Relaxed structures: Fm-3m Al(111) on R-3c GaF3(10-14)

10 cells of Al(111) on 2 of GaF3(10-14), with [1-21] along [1-210]; the film is strained by +1.0% and −0.9% in the plane and +0.1% along its normal. The learned potential PET-MAD placed the film on the substrate, for up to three pairs of terminations. DFT then relaxed up to 6 Å on each side of the interface, with the rest of the substrate held and the rest of the film rigid, and the same atoms of each slab alone.

The interface (Al60F84Ga28), relaxed in r2SCAN+rVV10:
172
Lattice="4.8291 0 0 0 14.2005 0 0 0 44.8" pbc="T T F"
F 0.884 5.488 6.736
F 0.884 12.588 6.736
F 3.912 1.962 6.771
F 3.912 9.062 6.771
Ga 4.777 1.603 8.225
Ga 0.054 5.149 8.215
Ga 4.777 8.704 8.225
Ga 0.054 12.249 8.215
F 0.667 3.361 8.322
F 4.177 6.912 8.321
F 0.667 10.461 8.322
F 4.177 14.012 8.321
F 1.535 1.047 9.061
F 3.299 4.604 9.061
F 1.535 8.147 9.061
F 3.299 11.704 9.061
F 3.895 1.953 9.844
F 0.94 5.499 9.832
F 3.895 9.053 9.844
F 0.94 12.599 9.832
Ga 2.387 1.333 10.758
F 1.767 3.12 10.782
Ga 2.441 4.882 10.758
F 3.059 6.669 10.784
Ga 2.387 8.433 10.758
F 1.767 10.22 10.782
Ga 2.441 11.982 10.758
F 3.059 13.769 10.784
F 0.863 0.761 11.688
F 3.971 4.313 11.682
F 0.863 7.862 11.688
F 3.971 11.413 11.682
F 3.293 1.643 12.401
F 1.536 5.193 12.401
F 3.293 8.743 12.401
F 1.536 12.293 12.401
Ga 0 1.063 13.344
F 0.657 2.838 13.344
Ga 0 4.613 13.344
F 4.172 6.388 13.344
Ga 0 8.163 13.344
F 0.657 9.938 13.344
Ga 0 11.713 13.344
F 4.172 13.488 13.344
F 1.536 0.483 14.285
F 3.293 4.033 14.285
F 1.536 7.583 14.285
F 3.293 11.133 14.285
F 3.951 1.377 14.99
F 0.879 4.927 14.99
F 3.95 8.477 14.99
F 0.879 12.027 14.99
Ga 2.415 0.797 15.932
F 1.757 2.572 15.932
Ga 2.415 4.347 15.932
F 3.072 6.122 15.932
Ga 2.415 7.897 15.932
F 1.757 9.672 15.932
Ga 2.415 11.447 15.932
F 3.072 13.222 15.932
F 0.879 0.217 16.874
F 3.951 3.767 16.874
F 0.879 7.317 16.874
F 3.95 10.867 16.874
F 3.293 1.111 17.579
F 1.536 4.661 17.579
F 3.293 8.211 17.579
F 1.536 11.762 17.579
Ga 0 0.531 18.521
F 0.657 2.306 18.521
Ga 0 4.081 18.521
F 4.172 5.856 18.521
Ga 0 7.632 18.521
F 0.657 9.407 18.521
Ga 0 11.182 18.521
F 4.172 12.957 18.521
F 3.274 10.553 19.366
F 1.46 7.034 19.541
F 1.542 14.182 19.482
F 3.363 3.573 19.591
F 3.852 7.915 20.144
F 0.858 11.523 20.132
F 3.988 0.85 20.16
F 0.933 4.385 20.159
F 1.703 9.195 21.048
Ga 2.436 10.933 20.97
F 3.125 12.678 20.968
Ga 2.477 0.269 21.115
F 1.873 2.061 21.077
Ga 2.414 3.855 21.221
Ga 2.297 7.405 21.178
F 2.984 5.662 21.273
F 3.958 10.296 21.927
F 1.024 13.806 22.105
F 0.75 6.976 22.261
F 3.847 3.375 22.352
F 1.609 11.297 22.588
F 3.421 0.529 22.727
F 1.39 4.261 22.775
F 3.161 7.853 22.776
F 0.872 1.788 23.342
Ga 0.044 10.806 23.449
F 4.074 12.451 23.503
Ga 0.148 0.038 23.758
F 0.769 9.111 23.752
Ga 0.152 3.398 23.93
Ga 4.643 7.414 23.915
F 3.636 4.775 24.555
F 3.428 2.104 24.718
F 1.334 6.186 24.672
F 3.524 10.272 24.721
F 1.113 11.473 24.92
Al 0.984 0.292 26.268
Al 3.392 1.757 26.439
Al 3.543 4.726 26.361
Al 1.196 6.113 26.437
Al 3.638 7.528 26.393
Al 1.074 3.254 26.47
Al 3.516 10.296 26.529
Al 1.069 11.744 26.658
Al 3.424 13.176 26.69
Al 1.177 8.896 26.763
Al 0.273 1.821 28.764
Al 2.713 3.248 28.787
Al 0.29 4.643 28.796
Al 2.715 6.075 28.837
Al 2.681 0.421 28.903
Al 0.301 7.458 28.871
Al 2.749 8.895 28.942
Al 0.281 10.346 28.931
Al 2.695 11.739 28.926
Al 0.291 13.219 28.882
Al 4.301 0.401 31.205
Al 1.887 1.821 31.205
Al 4.301 3.241 31.205
Al 1.887 4.661 31.205
Al 4.301 6.081 31.205
Al 1.887 7.501 31.205
Al 4.301 8.921 31.205
Al 1.887 10.341 31.205
Al 4.301 11.761 31.205
Al 1.887 13.181 31.205
Al 1.082 0.401 33.505
Al 3.497 1.821 33.505
Al 1.082 3.241 33.505
Al 3.497 4.661 33.505
Al 1.082 6.081 33.505
Al 3.497 7.501 33.505
Al 1.082 8.921 33.505
Al 3.497 10.341 33.505
Al 1.082 11.761 33.505
Al 3.497 13.181 33.505
Al 2.709 0.397 35.801
Al 0.294 1.817 35.801
Al 2.709 3.237 35.801
Al 0.294 4.657 35.801
Al 2.709 6.077 35.801
Al 0.294 7.497 35.801
Al 2.709 8.917 35.801
Al 0.294 10.337 35.801
Al 2.709 11.757 35.801
Al 0.294 13.177 35.801
Al 4.328 0.39 38.119
Al 1.913 1.81 38.119
Al 4.328 3.23 38.119
Al 1.913 4.651 38.119
Al 4.328 6.071 38.119
Al 1.913 7.491 38.119
Al 4.328 8.911 38.119
Al 1.913 10.331 38.119
Al 4.328 11.751 38.119
Al 1.913 13.171 38.119

The strained slab of Fm-3m Al(111) alone (Al60), relaxed in r2SCAN+rVV10:
60
Lattice="4.8291 0 0 0 14.2005 0 0 0 25.6" pbc="T T F"
Al 1.071 0.391 7.037
Al 3.485 1.811 7.037
Al 1.071 3.231 7.037
Al 3.485 4.651 7.037
Al 1.071 6.071 7.038
Al 3.485 7.491 7.038
Al 1.071 8.912 7.037
Al 3.485 10.331 7.037
Al 1.071 11.751 7.037
Al 3.485 13.171 7.037
Al 2.692 0.387 9.355
Al 0.278 1.807 9.356
Al 2.693 3.227 9.355
Al 0.278 4.646 9.355
Al 2.693 6.067 9.354
Al 0.278 7.486 9.355
Al 2.693 8.906 9.354
Al 0.278 10.327 9.355
Al 2.693 11.747 9.355
Al 0.278 13.167 9.355
Al 4.313 0.387 11.649
Al 1.899 1.807 11.649
Al 4.313 3.227 11.649
Al 1.899 4.647 11.649
Al 4.313 6.067 11.649
Al 1.899 7.487 11.649
Al 4.313 8.907 11.649
Al 1.899 10.327 11.649
Al 4.313 11.747 11.649
Al 1.899 13.167 11.649
Al 1.094 0.387 13.949
Al 3.508 1.807 13.949
Al 1.094 3.227 13.949
Al 3.508 4.647 13.949
Al 1.094 6.067 13.949
Al 3.508 7.487 13.949
Al 1.094 8.907 13.949
Al 3.508 10.327 13.949
Al 1.094 11.747 13.949
Al 3.508 13.167 13.949
Al 2.721 0.383 16.245
Al 0.306 1.803 16.245
Al 2.721 3.223 16.245
Al 0.306 4.643 16.245
Al 2.721 6.063 16.245
Al 0.306 7.483 16.245
Al 2.721 8.903 16.245
Al 0.306 10.323 16.245
Al 2.721 11.743 16.245
Al 0.306 13.163 16.245
Al 4.34 0.377 18.563
Al 1.925 1.797 18.563
Al 4.34 3.217 18.563
Al 1.925 4.637 18.563
Al 4.34 6.057 18.563
Al 1.925 7.477 18.563
Al 4.34 8.897 18.563
Al 1.925 10.317 18.563
Al 4.34 11.737 18.563
Al 1.925 13.157 18.563
